Relaxed surfaces of ScNiSi (Pnma)

Miller indices refer to the conventional cell with roughly a = 6.4 Å, b = 4.0 Å, c = 6.9 Å. A slab's termination, or an adsorbate's site, needn't be the most stable one. Unless it was free, the lattice is the bulk crystal's, which may come from another functional.

A (101) slab with F added as an adsorbate (FNi16Sc16Si16), relaxed in r2SCAN with the first 24 atoms held:
49
Lattice="7.9739 0 0 0 9.426 0 0 0 22.4611" pbc="T T F"
Sc 0.997 4.017 6.312
Sc 4.984 4.017 6.312
Sc 2.99 8.693 6.294
Sc 6.977 8.693 6.294
Si 2.99 2.091 6.385
Si 6.977 2.091 6.385
Ni 0.997 6.875 6.803
Ni 4.984 6.875 6.803
Si 2.99 5.864 7.029
Si 6.977 5.864 7.029
Ni 0.997 1.281 7.06
Ni 4.984 1.281 7.06
Ni 2.99 3.789 8.14
Ni 6.977 3.789 8.14
Si 0.997 8.657 8.156
Si 4.984 8.657 8.156
Ni 2.99 7.613 8.857
Ni 6.977 7.613 8.857
Sc 2.99 0.997 9.035
Sc 6.977 0.997 9.035
Si 0.997 2.913 8.954
Si 4.984 2.913 8.954
Sc 0.997 5.737 9.101
Sc 4.984 5.737 9.101
Sc 6.977 3.73 10.823
Sc 2.99 3.681 10.863
Sc 1.022 8.442 10.93
Sc 4.959 8.442 10.93
Si 2.99 6.522 11.015
Si 6.977 6.523 10.977
Ni 1.002 1.832 11.138
Ni 4.978 1.831 11.138
Si 6.977 0.725 11.709
Ni 0.998 5.651 11.811
Ni 4.982 5.651 11.811
Si 2.99 0.775 11.935
Ni 6.977 8.078 12.828
Si 1.024 3.576 12.905
Si 4.957 3.576 12.905
Ni 2.99 8.133 12.924
Ni 6.977 2.619 12.955
Ni 2.991 2.568 13.23
Sc 6.977 5.42 13.634
Si 1.001 7.333 13.572
Si 4.98 7.333 13.573
Sc 2.99 5.409 13.66
Sc 0.728 0.726 13.803
Sc 5.253 0.726 13.803
F 6.975 0.924 15.006

A (101) slab with F added as an adsorbate (FNi16Sc16Si16), relaxed in r2SCAN with the first 24 atoms held:
49
Lattice="7.9739 0 0 0 9.426 0 0 0 22.4611" pbc="T T F"
Sc 0.997 4.017 6.312
Sc 4.984 4.017 6.312
Sc 2.99 8.693 6.294
Sc 6.977 8.693 6.294
Si 2.99 2.091 6.385
Si 6.977 2.091 6.385
Ni 0.997 6.875 6.803
Ni 4.984 6.875 6.803
Si 2.99 5.864 7.029
Si 6.977 5.864 7.029
Ni 0.997 1.281 7.06
Ni 4.984 1.281 7.06
Ni 2.99 3.789 8.14
Ni 6.977 3.789 8.14
Si 0.997 8.657 8.156
Si 4.984 8.657 8.156
Ni 2.99 7.613 8.857
Ni 6.977 7.613 8.857
Sc 2.99 0.997 9.035
Sc 6.977 0.997 9.035
Si 0.997 2.913 8.954
Si 4.984 2.913 8.954
Sc 0.997 5.737 9.101
Sc 4.984 5.737 9.101
Sc 2.999 3.697 10.841
Sc 6.969 3.698 10.841
Sc 0.997 8.443 10.92
Sc 4.984 8.437 10.926
Si 2.989 6.518 11
Si 6.979 6.52 11.001
Ni 0.996 1.833 11.093
Ni 4.984 1.811 11.131
Si 2.967 0.748 11.835
Si 7.001 0.749 11.835
Ni 0.997 5.642 11.798
Ni 4.983 5.656 11.826
Si 0.996 3.57 12.865
Si 4.985 3.575 12.91
Ni 2.997 8.105 12.878
Ni 6.973 8.108 12.879
Ni 2.994 2.576 13.096
Ni 6.974 2.576 13.096
Si 0.997 7.319 13.528
Sc 2.988 5.399 13.65
Si 4.985 7.34 13.587
Sc 4.983 0.736 13.677
Sc 6.98 5.4 13.651
Sc 1.001 0.753 13.917
F 1.02 0.848 15.765
